Relaxed structures from a DFT study of the reaction Si-CH3 + HCl → Si-Cl + CH4 of one molecule with one Si-CH3 bond in porous organosilicate glass (SiCOH) with two methyl groups to three Si (modelled as Si27C18O45H54)

They can include metastable forms, forms that only their symmetry keeps from distorting, and reference structures, such as a clean host or a free molecule. Many lattices were held, and may come from another functional. Learned potentials proposed many of the starting structures, and made any amorphous part.

A cell of the film with the gas or its products, at a minimum along the reaction's path (18 C, 1 Cl, 55 H, 45 O and 27 Si atoms), relaxed in r2SCAN+rVV10:
146
Lattice="13.1147 -0.3886 -0.0922 -0.3884 13.3201 0.3641 -0.1153 0.3827 12.5071" pbc="T T T"
O 2.947 1.053 0.193
Si 10.813 12.262 0.299
Si 8.439 0.047 0.663
Si 1.947 11.137 0.67
Si 2.187 5.783 0.808
H 9.737 10.139 0.891
H 11.028 2.231 0.987
H 3.292 3.636 1.163
O 1.596 9.657 1.183
H 6.186 3.491 1.402
O 8.483 1.409 1.546
H 12.725 2.23 1.528
H 7.699 4.39 1.611
Si 2.964 0.413 1.665
O 1.75 7.061 1.689
O 11.615 12.494 1.703
C 11.69 2.383 1.838
C 2.903 4.424 1.817
O 2.278 12.137 1.907
H 4.373 8.678 1.992
O 7.832 12.09 2.017
C 6.973 3.747 2.119
H 6.645 9.307 2.103
H 11.564 3.392 2.234
O 4.432 0.644 2.286
Si 1.97 8.538 2.302
H 3.734 4.785 2.432
H 2.158 3.966 2.475
O 1.865 1.155 2.589
H 11.437 1.665 2.618
Si 7.781 2.226 2.76
H 6.517 4.325 2.929
C 3.706 8.78 2.855
H 8.125 9.214 3.07
C 7.093 9.583 3.06
O 12.661 10.538 3.101
Si 11.806 11.911 3.189
H 3.861 9.779 3.277
Si 7.118 11.403 3.306
Si 5.468 0.2 3.448
O 6.689 1.247 3.479
O 0.892 8.679 3.506
O 5.615 12.026 3.478
H 4.009 8.038 3.6
O 8.889 2.614 3.875
H 6.543 9.074 3.856
O 10.384 11.596 3.878
Si 1.096 1.054 4.011
H 1.933 5.931 3.951
O 12.583 12.966 4.137
H 10.65 6.337 4.182
Si 0.161 9.895 4.275
O 0.541 2.497 4.481
O 7.918 11.769 4.676
O 4.741 0.235 4.88
O 9.999 0.406 4.856
H 2.866 4.824 4.97
C 2.342 5.785 4.953
O 2.117 0.518 5.133
Si 9.73 1.983 5.115
H 3.07 6.576 5.149
O 12.077 8.923 5.094
Si 9.447 12.122 5.106
O 11.166 2.734 5.156
C 10.439 6.577 5.229
O 1.265 10.679 5.164
H 9.486 7.115 5.272
Si 12.71 2.623 5.63
H 10.322 5.628 5.764
Si 3.489 0.133 5.903
Si 11.798 7.571 5.96
O 0.053 4.515 6.094
O 0.085 7.14 6.073
Si 1.003 5.812 6.202
H 3.734 9.063 6.164
H 7.826 1.748 6.634
H 9.769 10.225 6.632
Si 1.954 10.658 6.635
C 8.809 2.227 6.692
C 9.895 11.31 6.691
H 12.638 0.471 6.845
H 2.303 8.234 6.806
O 2.97 11.915 6.767
H 8.654 3.29 6.9
C 2.928 9.123 6.904
H 10.945 11.499 6.942
C 12.882 1.51 7.091
H 3.691 2.292 7.056
C 3.766 1.238 7.341
H 9.35 1.793 7.54
O 11.412 8.034 7.471
H 9.277 11.684 7.515
H 0.788 1.912 7.577
O 1.687 5.853 7.685
O 0.731 10.827 7.701
H 4.761 1.078 7.769
H 12.214 1.83 7.9
H 3.377 9.098 7.901
H 3.025 1.042 8.123
H 4.759 10.855 8.839
Si 11.856 7.853 9.024
Si 1.246 6.3 9.167
O -0.187 7.023 9.178
H 5.451 7.419 9.313
Si 0.503 10.774 9.297
H 3.122 3.288 9.455
O 12.587 9.202 9.564
H 4.518 12.373 9.706
H 9.901 6.575 9.756
O 2.37 7.279 9.781
C 4.686 11.3 9.836
O -0.139 12.172 9.808
H 5.082 5.789 9.886
H 9.672 8.316 10.012
O 1.93 10.533 10.01
O 1.122 4.947 10.052
C 10.396 7.497 10.073
H 4.296 2.19 10.217
C 5.159 6.837 10.192
H 5.648 11.165 10.341
C 3.482 2.896 10.408
O 1.4 0.924 10.526
Si 3.331 10.553 10.827
H 5.962 6.916 10.931
Si 3.565 7.449 10.874
H 3.891 3.733 10.986
Cl 11.519 4.015 11.052
H 10.689 7.379 11.121
O 3.689 9.025 11.249
Si -0.017 13.025 11.177
H 7.085 1.421 11.303
Si 2.153 2.085 11.381
Si 0.4 4.545 11.443
H 9.761 10.697 11.639
H 6.568 12.977 11.64
O 11.655 13.163 11.582
C 6.965 0.532 11.931
O 1.013 3.129 11.896
O 3.182 6.61 12.21
O 3.12 11.436 12.186
O 9.753 0.25 12.422
H 5.987 0.592 12.422
O 0.56 12.074 12.355
O 0.707 5.669 12.555
H 11.182 10.244 12.599
C 10.278 10.863 12.59

A cell of the film after the reaction, with the volatile product taken out (17 C, 1 Cl, 51 H, 45 O and 27 Si atoms), relaxed in r2SCAN+rVV10:
141
Lattice="13.1147 -0.3886 -0.0922 -0.3884 13.3201 0.3641 -0.1153 0.3827 12.5071" pbc="T T T"
O 3.075 0.997 0.111
H 11.405 9.824 0.274
Si 10.845 12.213 0.318
O 0.817 5.128 0.351
Si 8.458 -0.01 0.616
Si 2.018 11.058 0.619
Si 2.238 5.672 0.947
H 9.829 10.099 1.039
O 1.64 9.601 1.178
H 6.133 3.446 1.299
O 8.49 1.416 1.394
H 3.34 3.544 1.448
H 7.641 4.368 1.433
Si 3.068 0.351 1.584
O 11.63 12.544 1.714
O 1.885 7.023 1.752
O 2.41 12.073 1.824
C 6.944 3.726 1.98
C 3.022 4.415 2.031
H 6.671 9.337 2.043
O 7.895 12.109 2.067
O 4.514 0.606 2.241
H 4.426 8.695 2.172
Si 2.008 8.518 2.334
O 1.938 1.071 2.486
H 3.905 4.821 2.535
Si 7.807 2.235 2.619
H 2.317 4.064 2.791
H 6.513 4.312 2.797
C 3.701 8.825 2.982
H 8.15 9.19 3.002
C 7.123 9.569 3.01
O 12.705 10.568 3.078
Si 11.852 11.943 3.192
Si 7.171 11.378 3.326
Si 5.543 0.204 3.424
O 6.772 1.24 3.401
H 3.814 9.843 3.37
O 0.863 8.656 3.48
O 5.675 12.012 3.52
O 8.942 2.668 3.688
H 3.96 8.119 3.777
H 6.571 9.033 3.787
Si 1.186 1.069 3.917
O 10.451 11.612 3.912
H 10.967 6.265 4.097
O 12.646 13.002 4.122
Si 0.197 9.912 4.245
O 0.659 2.551 4.291
H 2.424 6.184 4.423
O 7.982 11.677 4.706
O 9.93 0.447 4.759
O 4.82 0.313 4.856
Si 9.784 2.049 4.932
O 11.259 2.708 4.864
H 9.657 7.083 4.973
O 2.196 0.583 5.072
C 10.61 6.556 5.09
O 12.131 8.978 5.107
O 1.35 10.67 5.094
Si 9.484 12.153 5.109
Si 12.787 2.728 5.383
H 3 4.857 5.435
C 2.577 5.867 5.459
O 0.039 4.674 5.714
H 10.427 5.635 5.653
Si 3.553 0.173 5.857
H 3.307 6.532 5.926
Si 11.841 7.613 5.947
O 0.162 7.245 6.222
H 3.664 8.954 6.172
Si 0.963 5.837 6.341
H 7.939 2.005 6.535
C 8.943 2.443 6.523
Si 1.999 10.698 6.582
H 8.839 3.524 6.658
H 9.921 10.371 6.741
C 9.985 11.463 6.737
O 3.034 11.941 6.678
H 12.791 0.692 6.792
C -0.11 2.146 7.03
H 2.246 8.304 7.022
C 2.927 9.155 6.956
H 11.024 11.727 6.962
H 3.788 2.294 7.09
C 3.799 1.228 7.339
H 9.495 2.046 7.381
H 0.916 2.227 7.404
O 11.293 8.07 7.409
H 9.355 11.851 7.544
O 0.756 10.923 7.614
H 12.341 2.13 7.726
H 4.76 1.006 7.814
O 1.203 5.555 7.933
H 3.455 9.238 7.908
H 3.008 1.041 8.074
H 4.961 10.454 8.906
H 4.848 7.253 8.963
Si 11.674 7.948 8.985
O 12.47 6.544 9.192
Si 0.54 10.772 9.206
Si 0.736 6.116 9.376
O 12.653 9.165 9.427
H 2.781 3.464 9.495
H 4.573 5.602 9.531
H 4.743 12.029 9.675
H 9.527 7.087 9.767
H 9.555 8.858 9.798
O -0.102 12.141 9.786
C 4.708 6.637 9.858
O 1.981 10.514 9.882
C 4.818 10.954 9.867
H 4.12 2.436 10.048
O 1.887 7.076 9.978
C 10.146 7.959 9.999
O 0.494 4.822 10.316
C 3.277 3.05 10.378
H 5.628 6.689 10.449
O 1.386 0.911 10.534
H 5.713 10.781 10.473
Si 3.266 7.239 10.83
Si 3.329 10.366 10.77
H 3.676 3.881 10.971
H 10.381 7.936 11.067
H 7.108 1.149 11.156
O 3.472 8.807 11.202
Si 0.014 12.973 11.166
Si 2.12 2.071 11.411
O 11.676 13.068 11.577
H 6.54 12.72 11.728
Si 0.188 4.374 11.84
H 9.863 10.543 11.782
C 6.97 0.354 11.897
Cl 11.322 3.698 12.02
O 0.97 2.991 12.103
O 3.163 11.283 12.112
O 3.126 6.391 12.211
O 0.627 12.018 12.325
O 9.766 0.164 12.372
H 5.999 0.508 12.383
C 10.365 10.792 12.722

A cell of the film after the reaction, with the volatile product taken out (17 C, 1 Cl, 51 H, 45 O and 27 Si atoms), relaxed in r2SCAN+rVV10:
141
Lattice="13.1147 -0.3886 -0.0922 -0.3884 13.3201 0.3641 -0.1153 0.3827 12.5071" pbc="T T T"
O 3.116 0.847 0.082
C 10.541 10.205 0.241
H 11.472 9.631 0.299
Si 10.873 12.016 0.308
O 0.711 4.875 0.523
Si 2.047 10.898 0.604
Si 8.055 13.044 0.946
Si 2.132 5.48 1.051
H 9.901 9.901 1.076
O 1.633 9.464 1.193
O 8.398 1.188 1.284
H 6.07 3.239 1.27
H 7.594 4.146 1.279
Si 3.123 0.197 1.556
H 3.247 3.402 1.718
O 11.669 12.39 1.687
O 1.768 6.886 1.75
O 2.46 11.921 1.793
C 6.924 3.533 1.89
H 4.448 8.389 1.971
O 7.917 11.893 2.093
O 4.577 0.437 2.205
C 2.96 4.332 2.22
Si 2.038 8.367 2.32
H 6.702 9.112 2.295
O 2.006 0.92 2.469
Si 7.806 2.052 2.525
H 3.867 4.781 2.64
H 6.552 4.153 2.711
C 3.794 8.576 2.829
H 2.285 4.069 3.04
O 12.727 10.421 3.075
H 8.212 9.042 3.217
C 7.182 9.417 3.228
H 3.991 9.594 3.184
Si 11.89 11.809 3.173
Si 5.573 0.064 3.426
O 6.806 1.099 3.404
Si 7.219 11.244 3.409
O 9.013 2.494 3.508
H 4.076 7.878 3.625
O 1.01 8.579 3.558
O 5.714 11.866 3.576
Si 1.219 0.957 3.879
O 10.486 11.507 3.901
H 11.205 6.168 4.042
H 6.656 8.936 4.057
O 0.662 2.442 4.191
O -0.419 13.26 4.179
Si 0.288 9.837 4.268
O 4.816 0.199 4.837
O 10.067 0.386 4.752
Si 9.839 1.989 4.811
O 11.287 2.716 4.75
O 8.041 11.657 4.753
H 2.806 6.117 4.884
H 9.841 6.947 4.868
C 10.792 6.429 5.021
O 2.206 0.534 5.078
O 1.398 10.699 5.077
Si 9.566 12.093 5.115
O 12.271 8.87 5.169
Si 12.815 2.667 5.278
H 10.592 5.491 5.549
O 0.155 4.594 5.608
H 3.093 4.643 5.811
Si 3.563 0.127 5.863
C 2.738 5.678 5.884
Si 11.959 7.486 5.965
H 2.578 8.303 6.167
O 0.275 7.124 6.323
H 7.949 1.966 6.367
C 8.936 2.441 6.352
H 8.789 3.524 6.421
H 4.061 9.237 6.431
Si 0.993 5.672 6.474
H 3.411 6.222 6.551
Si 2.049 10.636 6.568
H 12.681 0.642 6.688
H 9.979 10.307 6.743
C 10.089 11.396 6.733
C 12.969 1.689 6.836
C 3.031 9.091 6.772
O 3.017 11.922 6.765
H 11.146 11.615 6.922
H 3.888 2.29 7.002
H 9.48 2.117 7.245
C 3.848 1.236 7.296
H 0.883 2.088 7.303
O 11.317 7.91 7.399
H 12.332 2.108 7.622
O 0.793 10.718 7.606
H 9.504 11.813 7.559
H 4.793 0.99 7.791
H 3.048 8.744 7.81
H 3.044 1.115 8.03
O 0.949 5.261 8.055
H 4.917 9.915 8.947
Si 11.625 7.827 8.992
H 4.749 7.1 9.072
Si 0.564 10.589 9.197
O 12.329 6.393 9.298
O 12.654 9.005 9.429
H 2.661 3.4 9.536
H 4.463 5.418 9.532
Si 0.553 5.897 9.489
H 4.862 11.556 9.599
H 9.38 7.144 9.67
H 9.553 8.907 9.708
O -0.05 11.977 9.764
C 4.591 6.43 9.924
C 10.057 7.962 9.933
O 1.998 10.302 9.875
C 4.844 10.496 9.872
H 4.042 2.383 9.996
O 1.767 6.82 10.029
C 3.201 2.965 10.383
O 1.383 0.77 10.531
O 0.274 4.651 10.477
H 5.502 6.447 10.532
H 5.732 10.284 10.475
Si 3.311 10.09 10.799
Si 3.133 6.984 10.903
H 3.606 3.778 10.995
H 10.242 7.918 11.01
H 7.076 0.718 11.073
Si 0.036 12.81 11.146
O 3.317 8.546 11.311
Si 2.105 1.925 11.423
O 11.683 12.87 11.551
H 6.605 12.294 11.732
H 9.915 10.321 11.817
Si 0.083 4.136 11.997
O 3.188 11.074 12.098
O 0.95 2.79 12.172
C 6.586 13.275 12.216
Cl 11.255 3.342 12.274
O 2.992 6.113 12.269
O 0.665 11.867 12.305
O 9.381 13.248 12.73
H 5.604 13.397 12.686

A cell of the film after the gas was taken out (18 C, 54 H, 45 O and 27 Si atoms), relaxed in r2SCAN+rVV10:
144
Lattice="13.1147 -0.3886 -0.0922 -0.3884 13.3201 0.3641 -0.1153 0.3827 12.5071" pbc="T T T"
O 9.931 -0.272 -0.036
O 2.999 0.981 0.069
C 11.382 3.126 0.197
H 10.836 4.074 0.198
Si 10.82 12.057 0.46
Si 8.429 -0.133 0.568
H 11.162 9.633 0.634
C 10.292 10.297 0.603
Si 2.081 10.963 0.724
O 0.771 4.766 0.755
O 8.182 1.419 0.989
H 11.355 2.72 1.214
Si 2.136 5.515 1.194
H 6.572 4.01 1.362
H 8.279 4.489 1.408
O 1.698 9.568 1.407
Si 3.1 0.36 1.549
H 9.733 10.158 1.535
O 1.682 6.951 1.792
O 2.481 12.072 1.835
O 11.692 12.45 1.786
H 3.418 3.582 1.989
C 7.484 3.986 1.967
O 4.572 0.671 2.126
H 4.418 8.302 2.252
O 7.958 12.249 2.262
Si 7.958 2.257 2.363
C 3.081 4.529 2.425
H 6.57 9.52 2.391
O 2.006 1.055 2.512
Si 1.987 8.379 2.468
H 3.967 5.07 2.774
H 7.3 4.558 2.882
C 3.722 8.484 3.078
O 6.787 1.536 3.243
O 9.321 2.201 3.244
O 12.651 10.452 3.21
H 2.45 4.289 3.287
H 8.077 9.328 3.303
C 7.076 9.772 3.328
Si 11.893 11.885 3.285
Si 5.582 0.478 3.375
H 3.933 9.481 3.48
Si 7.212 11.59 3.549
O 0.898 8.583 3.661
O 5.74 12.274 3.705
Si 1.23 1.069 3.927
H 3.932 7.747 3.859
H 11.392 6.388 3.981
O 10.478 11.672 4.026
H 6.521 9.309 4.149
O 0.608 2.532 4.212
O -0.357 13.311 4.257
Si 0.28 9.891 4.38
O 4.842 0.778 4.774
Si 9.883 2.056 4.763
O 11.278 2.88 4.84
H 9.949 7.084 4.75
C 10.891 6.56 4.94
O 8.049 11.938 4.901
O 10.217 0.501 5.092
O 2.228 0.7 5.135
O 1.472 10.751 5.055
Si 12.816 2.753 5.341
Si 9.604 12.224 5.29
H 10.664 5.579 5.369
O 12.343 8.99 5.401
H 2.971 6.122 5.464
O 0.225 4.652 5.702
Si 3.663 0.337 5.798
H 8.475 3.785 5.793
H 7.717 2.189 5.912
C 8.67 2.724 5.978
Si 11.971 7.542 6.053
H 3.715 8.937 6.074
O 3.345 12.044 6.37
H 3.127 4.696 6.498
C 2.734 5.717 6.453
O 0.266 7.167 6.469
Si 2.244 10.857 6.482
H 12.676 0.686 6.691
Si 0.913 5.698 6.725
H 9.919 10.293 6.776
C 10.079 11.374 6.847
C 12.966 1.727 6.868
C 3.076 9.271 6.897
H 9.048 2.627 7.001
H 2.324 8.497 7.082
H 11.142 11.534 7.06
H 3.258 6.314 7.204
H 0.882 2.113 7.33
H 3.799 2.285 7.292
C 3.857 1.198 7.406
O 11.223 7.852 7.465
O 1.128 11.264 7.605
H 12.332 2.128 7.666
H 9.503 11.757 7.696
H 3.695 9.374 7.791
H 4.822 0.959 7.863
H 3.067 0.886 8.099
O 0.572 5.252 8.259
Si 11.77 8.047 8.988
H 4.613 7.159 9.142
O -0.016 9.373 9.054
Si 0.799 10.757 9.103
H 5.204 9.678 9.345
H 2.257 3.44 9.501
O 12.223 6.596 9.565
H 4.491 5.493 9.716
Si 0.337 5.939 9.711
H 10.238 9.797 9.734
H 9.524 8.185 9.944
O 2.207 10.542 9.86
H 5.193 11.365 9.881
O -0.09 11.878 9.86
H 3.742 2.577 9.961
C 4.524 6.538 10.039
C 10.448 8.764 10.032
O 1.684 6.727 10.137
C 5.034 10.332 10.205
C 2.853 3.083 10.348
O 1.256 0.734 10.584
H 5.431 6.68 10.634
O -0.036 4.77 10.744
H 3.183 3.949 10.931
Si 3.355 10.12 10.924
H 7.093 0.406 10.958
Si 3.027 7.007 11.006
H 5.794 10.093 10.955
H 10.751 8.766 11.081
Si -0.013 12.729 11.233
Si 1.884 1.972 11.44
O 3.099 8.586 11.391
O 11.613 12.706 11.639
H 6.877 12.043 11.839
H 10.739 2.805 12.053
O 0.671 2.725 12.203
Si -0.119 4.146 12.25
O 3.22 11.096 12.226
C 6.677 13.06 12.19
H 9.534 10.374 12.28
O 2.96 6.149 12.384
O 0.679 11.838 12.392
H 5.663 13.082 12.602

A cell of the film with the gas or its products, at a minimum along the reaction's path (18 C, 1 Cl, 55 H, 45 O and 27 Si atoms), relaxed in r2SCAN+rVV10:
146
Lattice="12.8993 0.5674 -0.1927 0.5635 13.8189 0.6323 -0.2116 0.6282 13.1266" pbc="T T T"
H 8.19 2.707 0.109
O 0.893 2.915 0.419
H 3.908 0.461 0.602
O 10.199 6.709 0.564
C 7.612 2.062 0.779
O 1.108 12.347 0.783
Si 8.206 14.151 0.802
H 6.598 2.464 0.86
O 9.681 13.5 1.032
O 7.006 10.577 1.056
O 1.943 6.076 1.216
O 7.119 13.209 1.571
O 0.856 0.644 1.724
H 6.208 9.002 1.736
O 11.086 11.368 1.65
H 8.079 2.117 1.768
Si 0.562 2.221 1.833
H 4.344 11.797 1.855
O 11.91 3.082 2.033
O 12.411 6.743 2.014
Si 10.788 6.652 2.083
Si 10.699 12.88 2.121
Si 6.764 11.746 2.188
Si 0.761 12.978 2.24
O 12.046 13.757 2.181
Cl 5.662 7.947 2.262
H 1.044 8.866 2.262
Si 1.08 6.451 2.543
O 10.41 5.185 2.707
C 5.012 11.7 2.719
H 10.379 8.973 2.781
O 1.507 2.853 2.994
H 8.961 7.952 3.07
C 10.055 7.982 3.113
C 1.362 8.187 3.06
H 4.78 10.757 3.223
Si 11.225 3.912 3.257
H 2.42 8.37 3.269
O 7.787 11.427 3.413
H 2.414 11.557 3.371
H 4.803 12.521 3.413
H 0.771 10.954 3.593
C 1.382 11.862 3.557
O 10.017 12.848 3.583
H 7.258 2.91 3.741
O 1.539 5.421 3.724
H 0.788 8.427 3.961
O 10.215 2.953 4.065
H 5.656 2.277 4.16
Si 1.157 3.923 4.178
O 12.443 4.386 4.242
H 10.353 7.856 4.159
Si 8.732 12.281 4.429
H 1.335 12.339 4.539
H 12.634 1.178 4.603
C 6.652 2.505 4.555
O 7.855 13.55 4.949
H 11.936 13.802 4.864
H 2.361 0.547 5.068
Si 7.426 1.015 5.309
Si 10.424 1.944 5.34
H 6.537 3.296 5.304
H 9.873 10.364 5.441
O 1.959 3.556 5.516
O 9.006 1.23 5.623
C 12.29 14.513 5.614
H 3.893 1.055 5.801
C 9.326 11.236 5.813
C 2.832 0.873 6.002
H 8.492 10.883 6.426
H 9.999 11.812 6.457
H 12.571 13.966 6.519
O 10.799 2.838 6.639
O 6.709 0.657 6.724
Si 2.02 2.387 6.659
H 12.274 5.541 6.76
O 0.502 2.043 7.118
H 3.331 13.87 7.355
Si 12.055 3.251 7.58
C 12.174 5.079 7.747
O 2.82 3.019 7.919
H 8.035 3.286 7.886
Si 6.631 1.286 8.221
H 11.279 5.492 8.223
O 5.22 2.067 8.37
H 11.943 12.418 8.45
H 8.989 1.955 8.538
H 0.139 4.794 8.548
C 8.013 2.445 8.588
O 11.798 2.522 9.015
Si 3.874 2.625 9.085
H 10.314 12.399 9.158
C 11.345 12.733 9.311
H 11.352 13.829 9.341
H 4.585 4.936 9.476
H 7.886 2.848 9.599
O 7.224 13.843 9.887
O 3.229 1.428 9.984
C 4.236 4.113 10.107
H 9.571 5.798 10.257
Si 12.046 2.685 10.604
H 3.338 4.451 10.636
O 12.286 10.42 10.725
H 5.014 3.908 10.85
H 8.504 7.056 10.896
Si 12.043 12.036 10.855
O -0.036 3.519 11.018
H 3.642 7.375 11.143
H 7.495 9.16 11.104
H 9.782 3.444 11.189
C 9.179 6.244 11.177
O 0.096 0.928 11.339
H 9.946 1.688 11.355
O 0.567 12.157 11.425
Si 6.958 13.533 11.441
C 10.452 2.646 11.521
O 11.308 8.092 11.503
O 7.091 0.89 11.703
H 8.589 5.485 11.701
O 7.605 12.103 11.804
O 5.381 13.469 11.772
Si 12.308 9.299 11.898
H 5.922 9.427 11.866
O 1.261 5.589 11.988
Si 4.034 14.363 11.961
C 6.994 9.331 12.062
O 11.012 12.255 12.119
O 2.826 13.289 12.128
Si 10.546 6.852 12.243
C 3.572 7.236 12.225
Si 0.16 4.456 12.318
O 0.903 8.192 12.325
Si 1.23 13.295 12.356
O 11.639 5.678 12.525
H 4.222 6.404 12.509
H 10.607 2.754 12.601
H 4.466 2.309 12.707
Si 1.843 6.924 12.737
H 3.949 8.136 12.719
H 7.152 8.454 12.697
C 3.596 1.65 12.795
Si 7.662 10.852 12.832
H 2.706 2.284 12.87
O 11.772 10.019 13.269
O 9.213 10.64 13.253
Si 10.704 11.242 13.356

A cell of the film with the gas or its products, at a minimum along the reaction's path (18 C, 1 Cl, 55 H, 45 O and 27 Si atoms), relaxed in r2SCAN+rVV10:
146
Lattice="12.8993 0.5674 -0.1927 0.5635 13.8189 0.6323 -0.2116 0.6282 13.1266" pbc="T T T"
H 8.155 2.791 0.107
Si 7.578 0.425 0.211
O 0.836 2.942 0.479
H 3.845 0.453 0.638
O 10.147 6.658 0.634
C 7.597 2.159 0.804
O 1.101 12.304 0.818
H 6.595 2.581 0.919
H 8.353 6.191 0.964
O 7.04 10.73 1.022
O 9.614 13.565 1.033
Cl 7.142 5.858 1.304
O 2.01 6.086 1.26
O 7.06 13.328 1.65
O 0.786 0.631 1.726
O 10.906 11.366 1.67
H 8.101 2.223 1.774
H 4.303 11.826 1.794
Si 0.511 2.207 1.874
O 12.444 6.682 1.952
O 11.866 3.078 2.096
Si 10.829 6.647 2.131
Si 10.604 12.904 2.121
Si 6.723 11.821 2.182
O 11.993 13.717 2.163
H 1.005 8.835 2.31
Si 0.71 12.955 2.256
Si 1.095 6.418 2.561
C 4.956 11.711 2.666
O 10.423 5.214 2.799
H 10.52 9 2.766
O 1.473 2.808 3.038
H 9.082 8.035 3.131
C 10.177 8.031 3.139
C 1.299 8.154 3.115
H 4.746 10.737 3.118
Si 11.209 3.913 3.332
H 2.337 8.365 3.389
O 7.702 11.495 3.445
H 2.369 11.585 3.433
H 4.705 12.487 3.396
H 0.736 10.944 3.631
C 1.326 11.865 3.598
O 9.933 12.924 3.589
H 7.298 2.957 3.728
O 1.527 5.384 3.744
H 0.671 8.365 3.987
H 5.674 2.35 4.093
O 10.182 2.977 4.138
Si 1.151 3.888 4.219
H 10.504 7.93 4.179
O 12.441 4.367 4.307
C 6.655 2.575 4.525
Si 8.661 12.341 4.45
H 1.248 12.35 4.575
H 12.581 1.16 4.664
H 11.858 13.826 4.875
O 7.796 13.6 5.011
H 2.428 0.511 5.179
Si 7.375 1.088 5.337
H 6.518 3.384 5.251
Si 10.382 1.953 5.404
H 9.844 10.425 5.416
O 1.973 3.533 5.545
C 12.223 14.505 5.65
O 8.953 1.267 5.689
C 9.291 11.283 5.811
H 3.94 1.086 5.908
C 2.884 0.878 6.106
H 8.472 10.91 6.433
H 9.966 11.86 6.452
H 12.483 13.922 6.539
O 6.619 0.792 6.747
Si 2.016 2.382 6.709
O 10.784 2.832 6.706
H 12.279 5.528 6.83
O 0.486 2.01 7.11
H 3.4 13.896 7.483
Si 12.066 3.224 7.619
C 12.214 5.048 7.812
H 8.003 3.402 7.896
O 2.737 3.057 7.995
Si 6.576 1.416 8.247
H 11.347 5.464 8.335
O 5.173 2.208 8.424
H 11.897 12.39 8.484
H 8.939 2.062 8.561
C 7.969 2.565 8.602
H 0.21 4.738 8.579
O 11.843 2.483 9.053
Si 3.805 2.68 9.156
H 10.271 12.341 9.199
C 11.295 12.701 9.344
H 11.275 13.796 9.364
H 7.839 2.976 9.61
H 4.441 4.999 9.601
O 7.174 13.975 9.911
O 3.207 1.432 10.017
C 4.109 4.154 10.213
H 9.442 5.961 10.256
Si 12.043 2.676 10.645
H 3.199 4.455 10.742
O 12.257 10.419 10.795
Si 12.007 12.037 10.896
H 4.889 3.956 10.957
H 7.304 9.287 11.034
O -0.038 3.51 11.062
H 8.394 7.144 11.055
H 3.56 7.397 11.112
H 9.775 3.469 11.161
C 9.088 6.317 11.229
O 0.074 0.928 11.429
H 9.908 1.712 11.351
O 0.531 12.171 11.442
C 10.425 2.665 11.518
Si 6.936 13.622 11.459
O 11.275 8.1 11.588
O 7.002 0.994 11.747
H 8.526 5.507 11.705
H 5.758 9.805 11.715
O 7.665 12.224 11.781
O 5.361 13.473 11.799
O 1.193 5.615 12.046
Si 12.272 9.313 11.98
C 6.788 9.532 11.967
Si 4.008 14.358 11.99
O 2.803 13.277 12.144
C 3.529 7.25 12.195
O 10.986 12.271 12.162
Si 10.495 6.85 12.278
Si 0.111 4.459 12.358
H 4.192 6.418 12.447
O 0.864 8.209 12.427
Si 1.211 13.282 12.394
O 11.562 5.65 12.522
H 10.553 2.782 12.601
H 6.758 8.641 12.599
H 3.927 8.151 12.673
C 3.544 1.642 12.83
H 4.41 2.308 12.759
Si 1.823 6.936 12.775
Si 7.612 10.947 12.789
H 2.648 2.268 12.891
O 9.159 10.586 13.154
O 11.717 10.037 13.34
Si 10.616 11.24 13.367
